Relaxed crystal structures

GeTeS4 (P63/mmc), relaxed in r2SCAN+rVV10:
{"group": "P6_3/mmc", "cell": {"a": 3.526, "c": 24.326}, "sites": [["Ge", "2a", 0, 0, 0], ["Te", "2b", 0, 0, 0.25], ["S", "4f", "1/3", "2/3", 0.0557], ["S", "4f", "1/3", "2/3", 0.6779]]}

GeTeS4 (C2), relaxed in r2SCAN+rVV10:
{"group": "I2", "cell": {"a": 7.125, "b": 7.27, "c": 5.942, "beta": 86.22}, "sites": [["Ge", "2a", 0, 0, 0], ["Te", "2b", 0, 0.3529, 0.5], ["S", "4c", 0.1782, 0.1623, 0.2307], ["S", "4c", 0.1947, -0.1605, -0.2231]]}

GeTeS4 (P-1), relaxed in r2SCAN+rVV10:
{"group": "P-1", "cell": {"a": 9.313, "b": 7.205, "c": 6.098, "alpha": 83.76, "beta": 107.67, "gamma": 61.87}, "sites": [["Ge", "2i", 0.3422, -0.0987, 0.0389], ["Te", "2i", 0.0058, 0.1793, 0.2859], ["S", "2i", 0.1556, 0.2348, 0.0496], ["S", "2i", 0.2869, -0.3616, 0.064], ["S", "2i", 0.6219, -0.2493, 0.3206], ["S", "2i", 0.3708, -0.0344, -0.3156]]}

GeTeS4 (P1), relaxed in r2SCAN+rVV10:
{"group": "P1", "cell": {"a": 5.586, "b": 6.151, "c": 62.966, "alpha": 92.43, "beta": 96.02, "gamma": 61.31}, "sites": [["Ge", "1a", 0, 0, 0], ["Ge", "1a", 0.3397, 0.4631, 0.0744], ["Ge", "1a", 0.691, 0.9141, 0.1497], ["Ge", "1a", 1.0405, 0.3661, 0.2251], ["Ge", "1a", 0.3895, 0.8178, 0.3004], ["Ge", "1a", 0.7359, 0.2769, 0.3756], ["Ge", "1a", 0.3268, 0.3645, 0.0178], ["Ge", "1a", 0.6734, 0.8265, 0.093], ["Ge", "1a", 1.0242, 0.2773, 0.1684], ["Ge", "1a", 0.3737, 0.7293, 0.2437], ["Ge", "1a", 0.7223, 0.1811, 0.3189], ["Ge", "1a", 1.0744, 0.6419, 0.3939], ["Te", "1a", 0.783, 0.1635, 0.4559], ["Te", "1a", 1.2175, 0.5212, 0.4938], ["Te", "1a", 0.5572, -0.0119, 0.5419], ["Te", "1a", 0.9373, 0.4092, 0.5851], ["Te", "1a", 0.3015, 0.8636, 0.6306], ["Te", "1a", 0.6743, 0.303, 0.6747], ["Te", "1a", 1.0424, 0.7519, 0.7196], ["Te", "1a", 0.4129, 0.1951, 0.764], ["Te", "1a", 0.7829, 0.6423, 0.8089], ["Te", "1a", 0.1551, 0.0831, 0.8531], ["Te", "1a", 0.541, 0.5237, 0.8986], ["Te", "1a", 0.942, 0.9455, 0.9413], ["S", "1a", 0.2444, 0.0646, 0.0277], ["S", "1a", 0.5874, 0.5253, 0.1019], ["S", "1a", 0.9385, 0.9758, 0.1772], ["S", "1a", 0.2879, 0.4279, 0.2526], ["S", "1a", 0.6362, 0.8802, 0.328], ["S", "1a", 0.9791, 0.344, 0.403], ["S", "1a", 0.5796, 0.3105, 0.9911], ["S", "1a", 0.9194, 0.7745, 0.0659], ["S", "1a", 0.2707, 0.2259, 0.1413], ["S", "1a", 0.6202, 0.6779, 0.2167], ["S", "1a", 0.9691, 0.1291, 0.2919], ["S", "1a", 0.3168, 0.5882, 0.3666], ["S", "1a", 0.9228, 0.6902, 0.0082], ["S", "1a", 0.2689, 0.1567, 0.0847], ["S", "1a", 0.6199, 0.6069, 0.1598], ["S", "1a", 0.9694, 0.0588, 0.2351], ["S", "1a", 0.318, 0.5103, 0.3103], ["S", "1a", 0.6665, -0.0265, 0.3869], ["S", "1a", 0.2334, 0.9466, 0.9722], ["S", "1a", 0.5699, 0.4128, 0.0465], ["S", "1a", 0.9226, 0.8632, 0.1219], ["S", "1a", 0.2721, 0.3154, 0.1972], ["S", "1a", 0.6214, 0.7675, 0.2726], ["S", "1a", 0.97, 0.2197, 0.3478], ["S", "1a", 0.2983, 0.6726, 0.4248], ["S", "1a", 0.9868, 0.7372, 0.4436], ["S", "1a", 0.3633, 0.0677, 0.4931], ["S", "1a", 0.692, 0.5493, 0.5353], ["S", "1a", 0.7034, -0.0287, 0.5804], ["S", "1a", 1.0602, 0.434, 0.6231], ["S", "1a", 0.4372, 0.8688, 0.6688], ["S", "1a", 0.8024, 0.3206, 0.7128], ["S", "1a", 0.175, 0.7618, 0.7578], ["S", "1a", 0.5422, 0.2117, 0.8021], ["S", "1a", 0.9159, 0.6501, 0.8472], ["S", "1a", 0.2833, 0.1029, 0.8912], ["S", "1a", 0.6982, 0.5216, 0.9367], ["S", "1a", 0.9889, 0.0764, 0.4926], ["S", "1a", 0.3134, 0.5604, 0.5321], ["S", "1a", 1.0802, -0.0386, 0.5814], ["S", "1a", 0.4395, 0.4215, 0.6251], ["S", "1a", 0.8152, 0.8576, 0.6703], ["S", "1a", 0.1812, 0.3087, 0.7145], ["S", "1a", 0.5534, 0.7501, 0.7595], ["S", "1a", 0.9208, 0.1998, 0.8036], ["S", "1a", 0.2946, 0.6377, 0.8491], ["S", "1a", 0.6643, 0.0845, 0.893], ["S", "1a", 0.0782, 0.4994, 0.9392]]}

TeS2 (P2), relaxed in r2SCAN+rVV10:
{"group": "P2", "cell": {"a": 4.404, "b": 4.007, "c": 4.887, "beta": 103.64}, "sites": [["Te", "1a", 0, 0.374, 0], ["S", "2e", -0.1816, -0.0183, 0.3207]]}

GeTeS4 (P1), relaxed in r2SCAN+rVV10:
{"group": "P1", "cell": {"a": 7.75, "b": 6.015, "c": 41.292, "alpha": 90.2, "beta": 87.32, "gamma": 89.75}, "sites": [["Ge", "1a", 0, 0, 0], ["Ge", "1a", 0.2474, 0.5011, 0.002], ["Ge", "1a", 0.4768, 0.5953, 0.0732], ["Ge", "1a", 0.7302, 0.0926, 0.0721], ["Ge", "1a", -0.04, 0.1767, 0.1446], ["Ge", "1a", 0.2102, 0.6766, 0.1451], ["Ge", "1a", 0.4406, 0.7563, 0.2174], ["Ge", "1a", 0.6931, 0.2552, 0.2171], ["Ge", "1a", -0.079, 0.3346, 0.2901], ["Ge", "1a", 0.1711, 0.8339, 0.2897], ["Ge", "1a", 0.4134, -0.0534, 0.3578], ["Ge", "1a", 0.6444, 0.4435, 0.3586], ["Te", "1a", 0.0929, 0.4163, 0.4455], ["Te", "1a", 0.1917, 0.0845, 0.4885], ["Te", "1a", -0.0644, 0.7484, 0.4831], ["Te", "1a", 0.5494, 0.4171, 0.5001], ["Te", "1a", 0.6796, 0.0869, 0.5408], ["Te", "1a", 0.4114, 0.7536, 0.5416], ["Te", "1a", 0.038, 0.4247, 0.5509], ["Te", "1a", 0.1541, 0.0969, 0.5943], ["Te", "1a", -0.0976, 0.7547, 0.5945], ["Te", "1a", 0.5262, 0.426, 0.6024], ["Te", "1a", 0.6349, 0.0926, 0.6457], ["Te", "1a", 0.3928, 0.7618, 0.645], ["S", "1a", 0.0144, 0.349, 0.982], ["S", "1a", 0.2455, 0.8422, 0.9813], ["S", "1a", 0.4898, 0.9417, 0.0546], ["S", "1a", 0.7255, 0.4432, 0.0549], ["S", "1a", -0.0317, 0.5277, 0.1278], ["S", "1a", 0.2106, 0.0258, 0.1275], ["S", "1a", 0.4507, 0.1063, 0.2001], ["S", "1a", 0.6913, 0.6059, 0.2002], ["S", "1a", -0.0675, 0.6825, 0.2719], ["S", "1a", 0.1686, 0.1823, 0.2719], ["S", "1a", 0.4147, 0.2881, 0.3377], ["S", "1a", 0.662, 0.7894, 0.341], ["S", "1a", 0.7578, 0.8678, 0.9793], ["S", "1a", 0.4966, 0.3414, 0.9874], ["S", "1a", 0.2315, 0.4605, 0.0556], ["S", "1a", 0.9818, 0.9509, 0.0536], ["S", "1a", 0.7199, 0.0362, 0.1254], ["S", "1a", 0.462, 0.5364, 0.1264], ["S", "1a", 0.2005, 0.6161, 0.1982], ["S", "1a", 0.9427, 0.1137, 0.1977], ["S", "1a", 0.6829, 0.193, 0.2702], ["S", "1a", 0.422, 0.6936, 0.2705], ["S", "1a", 0.1687, 0.7888, 0.3433], ["S", "1a", 0.8992, 0.2894, 0.3438], ["S", "1a", 0.6127, 0.4365, 0.4128], ["S", "1a", 0.3855, 0.9615, 0.4121], ["S", "1a", 0.6254, 0.0968, 0.4199], ["S", "1a", 0.154, 0.8816, 0.7429], ["S", "1a", 0.3794, 1.0366, 0.7269], ["S", "1a", 1.0003, 0.9004, 0.7031], ["S", "1a", 0.3129, 0.3692, 0.7265], ["S", "1a", 0.9366, 0.2359, 0.7026], ["S", "1a", 0.1634, 0.3827, 0.6861], ["S", "1a", 0.6583, 0.7187, 0.7637], ["S", "1a", 0.8689, 0.5484, 0.7799], ["S", "1a", 0.4029, 0.3829, 0.8033], ["S", "1a", 0.7873, 1.2212, 0.7797], ["S", "1a", 0.4836, 0.7107, 0.8034], ["S", "1a", 0.6138, 1.2142, 0.8196], ["S", "1a", 0.1172, 1.0499, 0.8388], ["S", "1a", 0.2596, 1.0417, 0.8803], ["S", "1a", 0.8942, 0.8853, 0.8529], ["S", "1a", 0.3422, 0.7158, 0.8826], ["S", "1a", 0.9779, 0.5574, 0.8549], ["S", "1a", 0.1161, 0.552, 0.8965], ["S", "1a", 0.4654, 0.2751, 0.9376], ["S", "1a", 0.7158, 0.2534, 0.9221], ["S", "1a", 0.7951, 0.925, 0.9307]]}

GeTeS4 (P1), relaxed in r2SCAN+rVV10:
{"group": "P1", "cell": {"a": 7.609, "b": 6.233, "c": 8.023, "alpha": 64.2, "beta": 86.27, "gamma": 88.1}, "sites": [["Ge", "1a", 0, 0, 0], ["Ge", "1a", 0.2207, 0.4757, 0.028], ["Te", "1a", 0.1858, 0.9151, 0.4188], ["Te", "1a", 0.5368, 0.3622, 0.5458], ["S", "1a", 0.03, 0.3973, 0.8598], ["S", "1a", 0.2526, 0.8684, 0.919], ["S", "1a", 0.7668, 0.8967, 0.8967], ["S", "1a", 0.4931, 0.3412, 1.0016], ["S", "1a", 0.9227, 0.8463, 0.302], ["S", "1a", 0.1393, 0.3345, 0.328], ["S", "1a", 0.5659, 0.5744, 0.7307], ["S", "1a", 0.8038, 0.1283, 0.6184]]}

GeTeS4 (P1), relaxed in r2SCAN+rVV10:
{"group": "P1", "cell": {"a": 7.83, "b": 5.964, "c": 42.461, "alpha": 88.3, "beta": 96.97, "gamma": 89.91}, "sites": [["Ge", "1a", 0, 0, 0], ["Ge", "1a", 0.2493, 0.4991, -0.0012], ["Ge", "1a", 0.5455, 0.5703, 0.0685], ["Ge", "1a", 0.7978, 0.0705, 0.0693], ["Ge", "1a", 0.0923, 0.136, 0.1394], ["Ge", "1a", 0.344, 0.6355, 0.1392], ["Ge", "1a", 0.6381, 0.6923, 0.2102], ["Ge", "1a", 0.8912, 0.1921, 0.2102], ["Ge", "1a", 0.1841, 0.2478, 0.2815], ["Ge", "1a", 0.4344, 0.7476, 0.2811], ["Ge", "1a", 0.7369, 0.8383, 0.3477], ["Ge", "1a", 0.9698, 0.3358, 0.3485], ["Te", "1a", 0.4962, 0.2905, 0.433], ["Te", "1a", 0.6323, 0.9489, 0.4754], ["Te", "1a", 0.3717, 0.614, 0.4698], ["Te", "1a", 0.9999, 0.2773, 0.4867], ["Te", "1a", 1.1678, 0.9368, 0.5266], ["Te", "1a", 0.9009, 0.6029, 0.5274], ["Te", "1a", 0.534, 0.2766, 0.536], ["Te", "1a", 0.6897, 0.9385, 0.5784], ["Te", "1a", 0.4369, 0.597, 0.5787], ["Te", "1a", 1.0744, 0.2542, 0.5875], ["Te", "1a", 0.2168, 0.9162, 0.631], ["Te", "1a", 0.9745, 0.5843, 0.6285], ["S", "1a", -0.0047, 0.3542, 0.9813], ["S", "1a", 0.2315, 0.8584, 0.9827], ["S", "1a", 0.545, 0.9252, 0.0508], ["S", "1a", 0.7757, 0.4237, 0.0508], ["S", "1a", 0.0877, 0.4927, 0.1225], ["S", "1a", 0.3267, 0.9927, 0.1227], ["S", "1a", 0.6343, 0.0497, 0.1937], ["S", "1a", 0.8728, 0.5494, 0.1936], ["S", "1a", 0.1807, 0.6027, 0.2638], ["S", "1a", 0.4149, 0.1033, 0.2639], ["S", "1a", 0.7223, 0.1872, 0.3281], ["S", "1a", 0.9687, 0.6881, 0.331], ["S", "1a", 0.7468, 0.863, 0.9789], ["S", "1a", 0.4724, 0.3894, 0.9745], ["S", "1a", 0.291, 0.4286, 0.0509], ["S", "1a", 0.0329, 0.9362, 0.0522], ["S", "1a", 0.8344, 1.0032, 0.1214], ["S", "1a", 0.5768, 0.502, 0.1207], ["S", "1a", 0.3828, 0.5575, 0.1912], ["S", "1a", 0.1224, 0.058, 0.1913], ["S", "1a", 0.9295, 0.1126, 0.262], ["S", "1a", 0.6656, 0.6129, 0.2621], ["S", "1a", 0.4805, 0.6854, 0.3335], ["S", "1a", 0.2095, 0.187, 0.334], ["S", "1a", 0.9878, 0.3158, 0.4016], ["S", "1a", 0.7581, 0.8395, 0.4008], ["S", "1a", 1.0037, 0.9713, 0.4085], ["S", "1a", 0.3617, 0.4721, 0.9287], ["S", "1a", 0.31, 0.1744, 0.9073], ["S", "1a", 0.5189, 0.1306, 0.8812], ["S", "1a", 0.7388, 0.1545, 0.9113], ["S", "1a", 0.8011, 0.8435, 0.9329], ["S", "1a", 0.7905, 0.572, 0.8556], ["S", "1a", 0.9541, 0.8414, 0.8573], ["S", "1a", 0.2014, 0.7232, 0.8592], ["S", "1a", 0.28, 0.7539, 0.8149], ["S", "1a", 0.249, 0.4488, 0.7935], ["S", "1a", 0.0158, 0.4562, 0.7655], ["S", "1a", 0.839, 0.2923, 0.7896], ["S", "1a", 0.693, 0.5258, 0.8091], ["S", "1a", 0.8313, 0.9277, 0.7138], ["S", "1a", 0.6318, 0.7437, 0.7282], ["S", "1a", 0.4854, 0.9417, 0.7534], ["S", "1a", 0.2737, 1.0449, 0.7232], ["S", "1a", 0.3105, 0.3723, 0.7094], ["S", "1a", 0.4047, 0.3853, 0.666], ["S", "1a", 0.6695, 0.3756, 0.6724], ["S", "1a", 0.7531, 0.0506, 0.6686]]}

GeS5 (P1), relaxed in r2SCAN+rVV10:
{"group": "P1", "cell": {"a": 7.464, "b": 6.302, "c": 7.557, "alpha": 60.6, "beta": 90.57, "gamma": 88.16}, "sites": [["Ge", "1a", 0, 0, 0], ["Ge", "1a", 0.2227, 0.4485, 0.0686], ["S", "1a", 0.1624, 0.9021, 0.4295], ["S", "1a", 0.4827, 0.3827, 0.6044], ["S", "1a", 0.0343, 0.4005, 0.8572], ["S", "1a", 0.2592, 0.8419, 0.9623], ["S", "1a", 0.7724, 0.9147, 0.8508], ["S", "1a", 0.5057, 0.3212, 1.0608], ["S", "1a", 0.9269, 0.8305, 0.3273], ["S", "1a", 0.1334, 0.249, 0.3895], ["S", "1a", 0.5464, 0.5629, 0.7577], ["S", "1a", 0.719, 0.2259, 0.5766]]}

GeTeS4 (Pbca), relaxed in r2SCAN+rVV10:
{"group": "Pbca", "cell": {"a": 6.106, "b": 17.578, "c": 10.967}, "sites": [["Ge", "8c", 0.071, 0.1041, 0.1639], ["Te", "8c", 0.2452, 0.0893, 0.8502], ["S", "8c", 0.072, 0.1692, 0.6988], ["S", "8c", 0.1715, 0.5136, 0.622], ["S", "8c", 0.1881, 0.182, 0.0165], ["S", "8c", 0.2148, 0.1366, 0.3432]]}
